Relaxed structures from a DFT study of these cases:
- a 2-atom Zn cluster on bare monoclinic HfO2(-111)
- a single Zn adatom on bare monoclinic HfO2(-111)
- a 3-atom Zn cluster on bare monoclinic HfO2(-111)
- a 4-atom Zn cluster on bare monoclinic HfO2(-111)
- a 5-atom Zn cluster on bare monoclinic HfO2(-111)
- a 6-atom Zn cluster on bare monoclinic HfO2(-111)

They can include metastable forms and reference structures, such as a clean host or a free molecule. Learned potentials proposed many of the starting structures, and made any amorphous part.

A slab (Hf36O72Zn2), relaxed in r2SCAN+rVV10 with the first 36 atoms held:
110
Lattice="11.8704 0 0 -4.9449 11.0328 0 0 0 27.3" pbc="T T F"
O 7.924 3.174 2
O 2.319 6.852 2
O -3.286 10.529 2
O 10.59 0.416 2.448
O 4.985 4.093 2.448
O -0.62 7.771 2.448
O 4.385 0.5 2.553
O -1.22 4.177 2.553
O 5.045 7.855 2.553
O 8.164 0.628 2.949
Hf 9.442 2.306 2.904
O 2.559 4.306 2.949
Hf 3.837 5.984 2.904
O -3.046 7.983 2.949
Hf -1.768 9.662 2.904
O 1.771 1.988 3.136
O 8.036 5.665 3.136
O 2.431 9.343 3.136
Hf 3.79 2.556 3.16
Hf -1.815 6.234 3.16
Hf 4.451 9.911 3.16
Hf 6.25 0.095 3.445
Hf 0.579 0.316 3.425
Hf 0.645 3.772 3.445
Hf 6.844 3.994 3.425
Hf 6.91 7.45 3.445
Hf 1.239 7.671 3.425
O 5.826 2.098 3.943
O 0.221 5.776 3.943
O 6.486 9.454 3.943
O -0.571 2.208 4.154
O 5.695 5.886 4.154
O 0.09 9.564 4.154
O 8.513 3.06 4.492
O 2.908 6.738 4.492
O -2.697 10.416 4.492
O 3.737 2.89 5.132
O -1.874 6.573 5.135
O 4.395 10.239 5.129
O 6.634 0.181 5.494
O 1.028 3.855 5.5
O 7.299 7.526 5.502
O 0.226 0.262 5.732
O 6.497 3.942 5.732
O 0.886 7.617 5.733
Hf 5.481 2.02 6.034
Hf -0.13 5.708 6.041
Hf 6.157 9.377 6.039
O 4.211 0.432 6.202
O -1.39 4.106 6.207
O 4.884 7.783 6.23
Hf -0.286 2.237 6.274
Hf 5.976 5.913 6.272
Hf 0.377 9.595 6.271
Hf 8.54 3.531 6.489
Hf 2.931 7.212 6.494
Hf -2.678 10.886 6.507
O 9.634 1.677 6.561
O 4.03 5.345 6.554
O -1.559 9.031 6.583
Hf 8.371 0.078 6.735
Hf 2.764 3.752 6.741
Hf -2.828 7.444 6.764
O 1.76 1.836 7.044
O 2.428 9.189 7.039
O 8.027 5.514 7.065
O 7.217 1.918 7.279
O 1.616 5.595 7.277
O -3.983 9.272 7.282
O 4.524 2.897 7.648
O -1.095 6.561 7.65
O 5.179 10.28 7.621
O -0.275 2.678 8.293
O 5.974 6.292 8.302
O 0.426 10.109 8.268
O 8.805 3.57 8.611
O 3.231 7.232 8.613
O -2.411 10.933 8.635
O 8.04 0 8.832
O 2.421 3.672 8.832
O -3.179 7.35 8.861
Hf 7.607 2.002 9.333
Hf 7.701 5.417 9.292
Hf 1.991 5.671 9.329
Hf 2.061 9.144 9.346
Hf 1.405 1.767 9.354
Hf -3.596 9.359 9.394
Hf 4.462 3.226 9.62
O 0.888 7.464 9.593
O 6.284 8.779 9.626
Hf 5.118 10.559 9.596
O 0.207 0.086 9.701
O 6.492 3.802 9.696
Hf -1.129 6.892 9.662
O 5.699 1.487 9.827
O 0.086 5.135 9.818
Hf 5.029 7.145 9.823
Hf -1.19 3.45 9.884
Hf -0.524 10.838 9.851
O -1.646 8.981 10.133
O 9.467 1.609 10.221
O 3.863 5.275 10.23
O 3.272 1.689 10.323
O -2.362 5.319 10.316
O 3.921 9.025 10.332
O 0.334 2.6 10.781
O 6.628 6.347 10.816
O 0.994 9.97 10.767
Zn 7.71 7.737 11.838
Zn -1.563 7.501 12.54

A slab (Hf36O72Zn2), relaxed in r2SCAN+rVV10 with the first 36 atoms held:
110
Lattice="11.8704 0 0 -4.9449 11.0328 0 0 0 27.3" pbc="T T F"
O 7.924 3.174 2
O 2.319 6.852 2
O -3.286 10.529 2
O 10.59 0.416 2.448
O 4.985 4.093 2.448
O -0.62 7.771 2.448
O 4.385 0.5 2.553
O -1.22 4.177 2.553
O 5.045 7.855 2.553
O 8.164 0.628 2.949
Hf 9.442 2.306 2.904
O 2.559 4.306 2.949
Hf 3.837 5.984 2.904
O -3.046 7.983 2.949
Hf -1.768 9.662 2.904
O 1.771 1.988 3.136
O 8.036 5.665 3.136
O 2.431 9.343 3.136
Hf 3.79 2.556 3.16
Hf -1.815 6.234 3.16
Hf 4.451 9.911 3.16
Hf 6.25 0.095 3.445
Hf 0.579 0.316 3.425
Hf 0.645 3.772 3.445
Hf 6.844 3.994 3.425
Hf 6.91 7.45 3.445
Hf 1.239 7.671 3.425
O 5.826 2.098 3.943
O 0.221 5.776 3.943
O 6.486 9.454 3.943
O -0.571 2.208 4.154
O 5.695 5.886 4.154
O 0.09 9.564 4.154
O 8.513 3.06 4.492
O 2.908 6.738 4.492
O -2.697 10.416 4.492
O 3.733 2.894 5.133
O -1.872 6.564 5.127
O 4.395 10.24 5.134
O 6.635 0.176 5.5
O 1.029 3.847 5.499
O 7.293 7.539 5.495
O 0.23 0.262 5.731
O 6.492 3.938 5.734
O 0.887 7.62 5.73
Hf 5.481 2.026 6.032
Hf -0.11 5.701 6.04
Hf 6.141 9.374 6.035
O 4.218 0.43 6.21
O -1.381 4.105 6.236
O 4.872 7.785 6.213
Hf -0.291 2.231 6.271
Hf 5.984 5.918 6.273
Hf 0.374 9.591 6.276
O 9.63 1.665 6.549
Hf 8.537 3.533 6.495
Hf 2.926 7.202 6.513
Hf -2.67 10.89 6.491
O 4.048 5.348 6.579
O -1.576 9.038 6.562
Hf 8.37 0.07 6.745
Hf -2.839 7.437 6.736
Hf 2.764 3.773 6.751
O 8.037 5.511 7.037
O 1.762 1.838 7.057
O 2.42 9.184 7.052
O 7.218 1.914 7.281
O 1.623 5.595 7.273
O -3.99 9.279 7.282
O 4.514 2.889 7.641
O -1.086 6.617 7.612
O 5.187 10.255 7.649
O -0.299 2.587 8.3
O 6.035 6.419 8.271
O 0.386 10.033 8.298
O 8.829 3.552 8.615
O 3.194 7.239 8.65
O -2.402 10.939 8.622
O 2.417 3.669 8.838
O -3.167 7.354 8.832
O 3.08 11.02 8.835
Hf 1.426 1.746 9.3
Hf 7.599 1.987 9.333
Hf 7.675 5.463 9.348
Hf -3.601 9.36 9.337
Hf 2.009 5.663 9.418
Hf 2.068 9.111 9.358
Hf 4.474 3.227 9.607
O 6.497 3.782 9.621
O 0.006 5.093 9.564
Hf -1.143 6.875 9.59
Hf 5.124 10.573 9.623
O 0.23 0.118 9.714
O 0.869 7.431 9.709
O 5.689 1.464 9.839
Hf -1.232 3.466 9.821
O 6.36 8.832 9.816
Hf 5.086 7.144 9.858
Hf -0.524 10.803 9.89
O 3.998 5.258 10.113
O 9.464 1.591 10.232
O -1.741 8.969 10.222
O 3.25 1.682 10.338
O -2.338 5.346 10.337
O 3.935 9.037 10.324
O 0.359 2.676 10.803
O 6.614 6.29 10.77
O 0.996 9.951 10.784
Zn 1.499 4.123 11.838
Zn 2.902 2.298 13.136

A slab (Hf36O72Zn2), relaxed in PBEsol with the first 36 atoms held:
110
Lattice="11.8704 0 0 -4.9449 11.0328 0 0 0 27.3" pbc="T T F"
O 7.924 3.174 2
O 2.319 6.852 2
O -3.286 10.529 2
O 10.59 0.416 2.448
O 4.985 4.093 2.448
O -0.62 7.771 2.448
O 4.385 0.5 2.553
O -1.22 4.177 2.553
O 5.045 7.855 2.553
O 8.164 0.628 2.949
Hf 9.442 2.306 2.904
O 2.559 4.306 2.949
Hf 3.837 5.984 2.904
O -3.046 7.983 2.949
Hf -1.768 9.662 2.904
O 1.771 1.988 3.136
O 8.036 5.665 3.136
O 2.431 9.343 3.136
Hf 3.79 2.556 3.16
Hf -1.815 6.234 3.16
Hf 4.451 9.911 3.16
Hf 6.25 0.095 3.445
Hf 0.579 0.316 3.425
Hf 0.645 3.772 3.445
Hf 6.844 3.994 3.425
Hf 6.91 7.45 3.445
Hf 1.239 7.671 3.425
O 5.826 2.098 3.943
O 0.221 5.776 3.943
O 6.486 9.454 3.943
O -0.571 2.208 4.154
O 5.695 5.886 4.154
O 0.09 9.564 4.154
O 8.513 3.06 4.492
O 2.908 6.738 4.492
O -2.697 10.416 4.492
O 3.737 2.906 5.128
O -1.87 6.568 5.131
O 4.399 10.261 5.129
O 6.636 0.178 5.494
O 1.031 3.862 5.497
O 7.298 7.532 5.495
O 0.23 0.266 5.732
O 6.494 3.946 5.728
O 0.887 7.616 5.73
Hf 5.487 2.019 6.035
Hf -0.124 5.691 6.027
Hf 6.142 9.378 6.022
O 4.211 0.424 6.173
O -1.4 4.105 6.189
O 4.867 7.786 6.17
Hf -0.282 2.25 6.275
Hf 5.978 5.921 6.268
Hf 0.378 9.6 6.267
Hf 8.526 3.517 6.501
Hf 2.926 7.221 6.49
Hf -2.673 10.897 6.498
O 9.653 1.674 6.591
O 4.046 5.356 6.602
O -1.565 9.025 6.579
Hf -2.834 7.441 6.738
Hf 8.365 0.093 6.75
Hf 2.777 3.754 6.75
O 1.758 1.843 7.049
O 2.418 9.199 7.037
O 8.022 5.506 7.06
O 7.226 1.921 7.265
O 1.617 5.599 7.279
O -3.988 9.272 7.27
O 4.483 2.847 7.63
O -1.096 6.556 7.638
O 5.169 10.226 7.632
O -0.231 2.782 8.275
O 6.046 6.492 8.263
O 0.409 10.104 8.27
O 8.835 3.583 8.643
O 3.228 7.266 8.607
O -2.368 10.918 8.605
O 8.025 0.013 8.838
O -3.18 7.357 8.828
O 2.449 3.701 8.857
Hf 1.412 1.787 9.336
Hf 7.7 5.439 9.28
Hf 1.993 5.705 9.325
Hf 2.068 9.161 9.332
Hf -3.584 9.364 9.318
Hf 7.655 2.01 9.39
O 6.43 3.827 9.407
O 0.238 0.108 9.594
Hf 4.45 3.199 9.625
Hf -1.143 6.914 9.604
O 0.875 7.486 9.593
Hf 5.147 10.585 9.591
O 5.698 1.492 9.832
Hf 5.051 7.209 9.809
Hf -1.175 3.475 9.879
O 0.097 5.176 9.876
O 6.391 8.823 9.891
Hf -0.524 10.839 9.861
O 9.61 1.546 10.099
O 3.858 5.368 10.246
O -1.728 8.955 10.211
O 3.259 1.654 10.312
O -2.345 5.386 10.306
O 3.939 9.045 10.297
O 0.343 2.597 10.77
O 6.515 6.193 10.8
O 0.988 9.958 10.766
Zn 5.558 4.755 11.931
Zn 7.25 2.93 12.057

A slab (Hf36O72Zn2), relaxed in rev-vdW-DF2 with the first 36 atoms held:
110
Lattice="11.8704 0 0 -4.9449 11.0328 0 0 0 27.3" pbc="T T F"
O 7.924 3.174 2
O 2.319 6.852 2
O -3.286 10.529 2
O 10.59 0.416 2.448
O 4.985 4.093 2.448
O -0.62 7.771 2.448
O 4.385 0.5 2.553
O -1.22 4.177 2.553
O 5.045 7.855 2.553
O 8.164 0.628 2.949
Hf 9.442 2.306 2.904
O 2.559 4.306 2.949
Hf 3.837 5.984 2.904
O -3.046 7.983 2.949
Hf -1.768 9.662 2.904
O 1.771 1.988 3.136
O 8.036 5.665 3.136
O 2.431 9.343 3.136
Hf 3.79 2.556 3.16
Hf -1.815 6.234 3.16
Hf 4.451 9.911 3.16
Hf 6.25 0.095 3.445
Hf 0.579 0.316 3.425
Hf 0.645 3.772 3.445
Hf 6.844 3.994 3.425
Hf 6.91 7.45 3.445
Hf 1.239 7.671 3.425
O 5.826 2.098 3.943
O 0.221 5.776 3.943
O 6.486 9.454 3.943
O -0.571 2.208 4.154
O 5.695 5.886 4.154
O 0.09 9.564 4.154
O 8.513 3.06 4.492
O 2.908 6.738 4.492
O -2.697 10.416 4.492
O 3.735 2.907 5.143
O -1.873 6.573 5.146
O 4.395 10.263 5.144
O 6.642 0.183 5.509
O 1.035 3.863 5.511
O 7.304 7.534 5.509
O 6.491 3.943 5.75
O 0.226 0.264 5.753
O 0.883 7.615 5.751
Hf -0.123 5.696 6.048
Hf 6.143 9.381 6.044
Hf 5.487 2.023 6.057
O 4.209 0.425 6.195
O -1.402 4.105 6.209
O 4.865 7.786 6.187
Hf -0.281 2.25 6.299
Hf 5.978 5.923 6.293
Hf 0.377 9.602 6.293
Hf 8.525 3.517 6.523
Hf 2.925 7.218 6.513
Hf -2.676 10.891 6.52
O 9.65 1.67 6.612
O 4.044 5.351 6.618
O -1.566 9.02 6.598
Hf 8.364 0.082 6.777
Hf 2.774 3.746 6.776
Hf -2.836 7.432 6.768
O 1.758 1.839 7.075
O 8.021 5.505 7.088
O 2.417 9.198 7.064
O 7.219 1.916 7.31
O 1.61 5.592 7.313
O -3.995 9.267 7.311
O 4.488 2.839 7.677
O -1.094 6.543 7.684
O 5.17 10.213 7.677
O -0.239 2.771 8.318
O 6.031 6.477 8.307
O 0.401 10.097 8.317
O 3.229 7.264 8.641
O -2.364 10.919 8.644
O 8.836 3.578 8.681
O 8.022 0.007 8.881
O 2.442 3.689 8.894
O -3.179 7.353 8.874
Hf 7.69 5.444 9.345
Hf 1.413 1.786 9.391
Hf 7.639 2.005 9.432
Hf 1.99 5.699 9.371
Hf 2.066 9.156 9.391
Hf -3.591 9.359 9.373
O 6.437 3.817 9.501
O 0.23 0.109 9.643
Hf 4.448 3.208 9.681
Hf -1.149 6.907 9.665
O 0.87 7.483 9.657
Hf 5.14 10.575 9.652
O 5.695 1.486 9.892
Hf -1.18 3.47 9.935
O 0.093 5.167 9.931
Hf 5.049 7.182 9.885
O 6.387 8.815 9.948
Hf -0.533 10.833 9.926
O 9.588 1.545 10.181
O 3.847 5.347 10.291
O -1.739 8.955 10.291
O 3.256 1.657 10.39
O -2.354 5.374 10.389
O 3.93 9.033 10.378
O 0.344 2.593 10.838
O 0.992 9.958 10.837
O 6.528 6.187 10.861
Zn 5.575 4.705 12.217
Zn 7.411 2.834 12.269

A slab (Hf36O72Zn2), relaxed in PBEsol with the first 36 atoms held:
110
Lattice="11.8704 0 0 -4.9449 11.0328 0 0 0 27.3" pbc="T T F"
O 7.924 3.174 2
O 2.319 6.852 2
O -3.286 10.529 2
O 10.59 0.416 2.448
O 4.985 4.093 2.448
O -0.62 7.771 2.448
O 4.385 0.5 2.553
O -1.22 4.177 2.553
O 5.045 7.855 2.553
O 8.164 0.628 2.949
Hf 9.442 2.306 2.904
O 2.559 4.306 2.949
Hf 3.837 5.984 2.904
O -3.046 7.983 2.949
Hf -1.768 9.662 2.904
O 1.771 1.988 3.136
O 8.036 5.665 3.136
O 2.431 9.343 3.136
Hf 3.79 2.556 3.16
Hf -1.815 6.234 3.16
Hf 4.451 9.911 3.16
Hf 6.25 0.095 3.445
Hf 0.579 0.316 3.425
Hf 0.645 3.772 3.445
Hf 6.844 3.994 3.425
Hf 6.91 7.45 3.445
Hf 1.239 7.671 3.425
O 5.826 2.098 3.943
O 0.221 5.776 3.943
O 6.486 9.454 3.943
O -0.571 2.208 4.154
O 5.695 5.886 4.154
O 0.09 9.564 4.154
O 8.513 3.06 4.492
O 2.908 6.738 4.492
O -2.697 10.416 4.492
O 3.732 2.891 5.132
O -1.872 6.563 5.127
O 4.394 10.238 5.133
O 6.633 0.177 5.498
O 1.028 3.847 5.497
O 7.291 7.54 5.493
O 0.231 0.261 5.727
O 6.493 3.937 5.73
O 0.887 7.618 5.727
Hf 5.478 2.022 6.026
Hf -0.113 5.696 6.033
Hf 6.137 9.369 6.028
O 4.214 0.428 6.206
O -1.386 4.102 6.226
O 4.868 7.782 6.207
Hf -0.289 2.234 6.268
Hf 5.986 5.92 6.269
Hf 0.377 9.593 6.273
Hf 8.532 3.53 6.494
Hf 2.92 7.199 6.512
Hf -2.675 10.887 6.491
O 9.632 1.666 6.553
O 4.048 5.35 6.578
O -1.574 9.038 6.565
Hf 8.37 0.073 6.747
Hf -2.838 7.439 6.739
Hf 2.765 3.776 6.753
O 8.032 5.511 7.036
O 1.756 1.838 7.056
O 2.415 9.183 7.051
O 7.218 1.912 7.277
O 1.621 5.592 7.271
O -3.99 9.275 7.278
O 4.512 2.887 7.637
O -1.088 6.61 7.609
O 5.182 10.251 7.643
O -0.294 2.61 8.294
O 6.037 6.43 8.266
O 0.389 10.042 8.293
O 8.825 3.555 8.615
O 3.192 7.24 8.648
O -2.406 10.942 8.621
O 2.419 3.669 8.835
O -3.169 7.355 8.829
O 3.077 11.019 8.831
Hf 1.424 1.747 9.297
Hf 7.6 1.989 9.328
Hf 7.671 5.46 9.341
Hf -3.6 9.363 9.331
Hf 2.012 5.664 9.413
Hf 2.066 9.108 9.35
Hf 4.47 3.224 9.604
O 6.492 3.78 9.617
O 0.009 5.098 9.589
Hf -1.147 6.873 9.584
Hf 5.121 10.572 9.614
O 0.224 0.117 9.695
O 0.867 7.429 9.705
O 5.691 1.465 9.848
Hf -1.231 3.466 9.823
O 6.362 8.837 9.832
Hf 5.089 7.146 9.853
Hf -0.523 10.803 9.884
O 3.997 5.261 10.106
O 9.461 1.588 10.223
O -1.742 8.97 10.213
O 3.251 1.68 10.331
O -2.342 5.349 10.327
O 3.934 9.038 10.313
O 0.348 2.66 10.8
O 6.608 6.284 10.764
O 0.991 9.943 10.779
Zn 1.548 4.121 11.812
Zn 2.858 2.333 13.225

A slab (Hf36O72Zn2), relaxed in rev-vdW-DF2 with the first 36 atoms held:
110
Lattice="11.8704 0 0 -4.9449 11.0328 0 0 0 27.3" pbc="T T F"
O 7.924 3.174 2
O 2.319 6.852 2
O -3.286 10.529 2
O 10.59 0.416 2.448
O 4.985 4.093 2.448
O -0.62 7.771 2.448
O 4.385 0.5 2.553
O -1.22 4.177 2.553
O 5.045 7.855 2.553
O 8.164 0.628 2.949
Hf 9.442 2.306 2.904
O 2.559 4.306 2.949
Hf 3.837 5.984 2.904
O -3.046 7.983 2.949
Hf -1.768 9.662 2.904
O 1.771 1.988 3.136
O 8.036 5.665 3.136
O 2.431 9.343 3.136
Hf 3.79 2.556 3.16
Hf -1.815 6.234 3.16
Hf 4.451 9.911 3.16
Hf 6.25 0.095 3.445
Hf 0.579 0.316 3.425
Hf 0.645 3.772 3.445
Hf 6.844 3.994 3.425
Hf 6.91 7.45 3.445
Hf 1.239 7.671 3.425
O 5.826 2.098 3.943
O 0.221 5.776 3.943
O 6.486 9.454 3.943
O -0.571 2.208 4.154
O 5.695 5.886 4.154
O 0.09 9.564 4.154
O 8.513 3.06 4.492
O 2.908 6.738 4.492
O -2.697 10.416 4.492
O 3.728 2.892 5.147
O -1.877 6.563 5.142
O 4.39 10.238 5.147
O 6.638 0.178 5.512
O 1.032 3.852 5.511
O 7.295 7.54 5.507
O 0.227 0.258 5.748
O 0.885 7.615 5.746
O 6.489 3.935 5.75
Hf 5.479 2.023 6.047
Hf -0.115 5.699 6.053
Hf 6.139 9.374 6.05
O 4.213 0.426 6.23
O 4.868 7.78 6.234
Hf -0.288 2.234 6.295
O -1.388 4.102 6.251
Hf 5.984 5.919 6.296
Hf 0.375 9.593 6.299
Hf 8.529 3.525 6.517
Hf 2.919 7.196 6.531
Hf -2.679 10.884 6.515
O 9.63 1.66 6.571
O 4.043 5.342 6.599
O -1.577 9.031 6.582
Hf 8.368 0.064 6.777
Hf 2.761 3.76 6.782
Hf -2.841 7.429 6.768
O 1.757 1.836 7.083
O 8.029 5.508 7.066
O 2.414 9.18 7.079
O 7.21 1.905 7.317
O 1.612 5.587 7.315
O -3.998 9.269 7.317
O 4.516 2.879 7.678
O -1.084 6.602 7.653
O 5.187 10.245 7.686
O -0.305 2.597 8.337
O 6.016 6.396 8.319
O 0.375 10.024 8.34
O 8.824 3.551 8.653
O 3.193 7.231 8.681
O -2.402 10.932 8.659
O 2.415 3.661 8.886
O -3.174 7.344 8.874
O 3.076 11.01 8.877
Hf 1.413 1.753 9.376
Hf 7.597 1.983 9.381
Hf 7.669 5.452 9.404
Hf 2.002 5.66 9.449
Hf 2.058 9.108 9.412
Hf -3.606 9.354 9.384
O 0.012 5.092 9.649
Hf -1.153 6.868 9.645
Hf 4.465 3.208 9.659
O 6.488 3.772 9.693
Hf 5.116 10.56 9.674
O 0.22 0.105 9.77
O 0.864 7.428 9.77
O 5.686 1.45 9.886
Hf -1.229 3.45 9.892
Hf 5.075 7.13 9.921
O 6.351 8.816 9.871
Hf -0.54 10.797 9.944
O 3.963 5.248 10.21
O 9.452 1.58 10.3
O -1.755 8.959 10.293
O 3.248 1.672 10.411
O -2.345 5.34 10.409
O 3.923 9.024 10.395
O 6.607 6.277 10.839
O 0.348 2.655 10.856
O 0.988 9.943 10.85
Zn 1.554 4.308 12.1
Zn 2.241 2.082 13.591

A slab (Hf36O72Zn3), relaxed in r2SCAN+rVV10 with the first 36 atoms held:
111
Lattice="11.8704 0 0 -4.9449 11.0328 0 0 0 27.3" pbc="T T F"
O 7.924 3.174 2
O 2.319 6.852 2
O -3.286 10.529 2
O 10.59 0.416 2.448
O 4.985 4.093 2.448
O -0.62 7.771 2.448
O 4.385 0.5 2.553
O -1.22 4.177 2.553
O 5.045 7.855 2.553
O 8.164 0.628 2.949
Hf 9.442 2.306 2.904
O 2.559 4.306 2.949
Hf 3.837 5.984 2.904
O -3.046 7.983 2.949
Hf -1.768 9.662 2.904
O 1.771 1.988 3.136
O 8.036 5.665 3.136
O 2.431 9.343 3.136
Hf 3.79 2.556 3.16
Hf -1.815 6.234 3.16
Hf 4.451 9.911 3.16
Hf 6.25 0.095 3.445
Hf 0.579 0.316 3.425
Hf 0.645 3.772 3.445
Hf 6.844 3.994 3.425
Hf 6.91 7.45 3.445
Hf 1.239 7.671 3.425
O 5.826 2.098 3.943
O 0.221 5.776 3.943
O 6.486 9.454 3.943
O -0.571 2.208 4.154
O 5.695 5.886 4.154
O 0.09 9.564 4.154
O 8.513 3.06 4.492
O 2.908 6.738 4.492
O -2.697 10.416 4.492
O 3.73 2.897 5.134
O -1.868 6.567 5.128
O 4.399 10.248 5.13
O 6.636 0.185 5.498
O 1.036 3.85 5.505
O 7.297 7.536 5.496
O 0.23 0.264 5.728
O 6.491 3.945 5.739
O 0.883 7.619 5.734
Hf 5.478 2.031 6.033
Hf -0.105 5.699 6.037
Hf 6.144 9.376 6.032
O 4.213 0.425 6.188
O -1.381 4.101 6.209
O 4.871 7.789 6.2
Hf -0.29 2.238 6.271
Hf 5.975 5.93 6.297
Hf 0.378 9.597 6.277
Hf 8.538 3.533 6.488
Hf 2.925 7.211 6.503
Hf -2.666 10.882 6.484
O 9.638 1.671 6.562
O 4.043 5.356 6.577
O -1.566 9.023 6.583
Hf 8.369 0.078 6.737
Hf -2.839 7.429 6.733
Hf 2.774 3.776 6.771
O 8.033 5.507 7.048
O 2.423 9.198 7.035
O 1.755 1.826 7.056
O 7.222 1.929 7.278
O 1.629 5.61 7.278
O -3.991 9.274 7.278
O 4.499 2.863 7.644
O -1.115 6.543 7.624
O 5.192 10.255 7.642
O -0.284 2.647 8.31
O 6.053 6.451 8.291
O 0.412 10.095 8.282
O 8.849 3.57 8.612
O 3.229 7.297 8.639
O -2.397 10.923 8.606
O 8.042 0.015 8.822
O 2.371 3.649 8.847
O -3.171 7.355 8.834
Hf 1.457 1.726 9.262
Hf 7.615 1.997 9.331
Hf 7.671 5.453 9.305
Hf 2.073 9.134 9.346
Hf -3.604 9.352 9.33
Hf 2.032 5.71 9.401
O 0.833 7.481 9.497
Hf 4.479 3.18 9.632
O 6.521 3.774 9.627
Hf -1.145 6.896 9.587
Hf 5.138 10.608 9.607
O 0.236 0.124 9.685
O 5.72 1.443 9.848
Hf -1.215 3.483 9.843
O 0.064 5.134 9.776
O 4.094 5.198 9.799
Hf 5.006 7.219 9.885
O 6.369 8.829 9.854
Hf -0.519 10.801 9.885
O 9.494 1.624 10.237
O -1.74 8.958 10.216
O 3.244 1.628 10.325
O -2.349 5.342 10.316
O 3.95 9.113 10.295
O 0.406 2.662 10.834
O 6.596 6.246 10.822
O 0.983 9.919 10.784
Zn 1.692 3.831 11.724
Zn 3.217 5.806 11.988
Zn 5.538 5.158 12.166

A slab (Hf36O72Zn3), relaxed in r2SCAN+rVV10 with the first 36 atoms held:
111
Lattice="11.8704 0 0 -4.9449 11.0328 0 0 0 27.3" pbc="T T F"
O 7.924 3.174 2
O 2.319 6.852 2
O -3.286 10.529 2
O 10.59 0.416 2.448
O 4.985 4.093 2.448
O -0.62 7.771 2.448
O 4.385 0.5 2.553
O -1.22 4.177 2.553
O 5.045 7.855 2.553
O 8.164 0.628 2.949
Hf 9.442 2.306 2.904
O 2.559 4.306 2.949
Hf 3.837 5.984 2.904
O -3.046 7.983 2.949
Hf -1.768 9.662 2.904
O 1.771 1.988 3.136
O 8.036 5.665 3.136
O 2.431 9.343 3.136
Hf 3.79 2.556 3.16
Hf -1.815 6.234 3.16
Hf 4.451 9.911 3.16
Hf 6.25 0.095 3.445
Hf 0.579 0.316 3.425
Hf 0.645 3.772 3.445
Hf 6.844 3.994 3.425
Hf 6.91 7.45 3.445
Hf 1.239 7.671 3.425
O 5.826 2.098 3.943
O 0.221 5.776 3.943
O 6.486 9.454 3.943
O -0.571 2.208 4.154
O 5.695 5.886 4.154
O 0.09 9.564 4.154
O 8.513 3.06 4.492
O 2.908 6.738 4.492
O -2.697 10.416 4.492
O 3.737 2.884 5.13
O -1.868 6.572 5.131
O 4.391 10.252 5.136
O 6.64 0.173 5.503
O 1.03 3.858 5.493
O 7.292 7.537 5.499
O 0.226 0.262 5.734
O 6.491 3.938 5.734
O 0.891 7.62 5.732
Hf 5.497 2.02 6.038
Hf -0.125 5.698 6.033
Hf 6.133 9.387 6.046
O 4.222 0.428 6.225
O -1.395 4.111 6.196
O 4.874 7.782 6.206
Hf -0.283 2.24 6.271
Hf 5.98 5.916 6.273
Hf 0.37 9.592 6.271
Hf 8.533 3.535 6.505
Hf 2.935 7.206 6.488
Hf -2.674 10.889 6.495
O 9.65 1.678 6.587
O 4.03 5.351 6.561
O -1.574 9.024 6.558
Hf 2.767 3.753 6.737
Hf -2.843 7.432 6.742
Hf 8.387 0.087 6.768
O 1.769 1.832 7.037
O 8.025 5.519 7.036
O 2.419 9.191 7.064
O 7.227 1.915 7.289
O 1.611 5.592 7.277
O -3.99 9.274 7.281
O 4.522 2.915 7.628
O -1.085 6.572 7.648
O 5.167 10.236 7.659
O -0.223 2.767 8.261
O 5.994 6.358 8.291
O 0.373 9.987 8.301
O 8.791 3.595 8.627
O 3.199 7.24 8.603
O -2.378 10.912 8.616
O 2.438 3.678 8.832
O -3.185 7.353 8.833
O 3.084 11.024 8.865
Hf 1.399 1.79 9.346
Hf 2.001 5.678 9.331
Hf 2.097 9.088 9.283
Hf -3.622 9.352 9.332
Hf 7.62 2.005 9.384
Hf 7.671 5.449 9.353
O 0.221 0.113 9.603
Hf 4.46 3.205 9.602
Hf -1.145 6.906 9.619
O 5.638 1.427 9.676
O 6.477 3.763 9.706
O 0.884 7.482 9.684
Hf 5.12 10.58 9.685
Hf -1.183 3.488 9.844
O 0.096 5.173 9.832
O 6.346 8.819 9.833
Hf -0.577 10.822 9.827
Hf 5.074 7.128 9.881
O 9.584 1.649 10.092
O 3.862 5.286 10.224
O -1.743 8.958 10.232
O 3.261 1.671 10.329
O -2.332 5.37 10.323
O 3.896 8.976 10.307
O 0.336 2.623 10.764
O 6.598 6.279 10.782
O 1.021 10.009 10.817
Zn 7.084 0.292 11.839
Zn 4.736 11.025 12.63
Zn 7.913 0.548 14.399
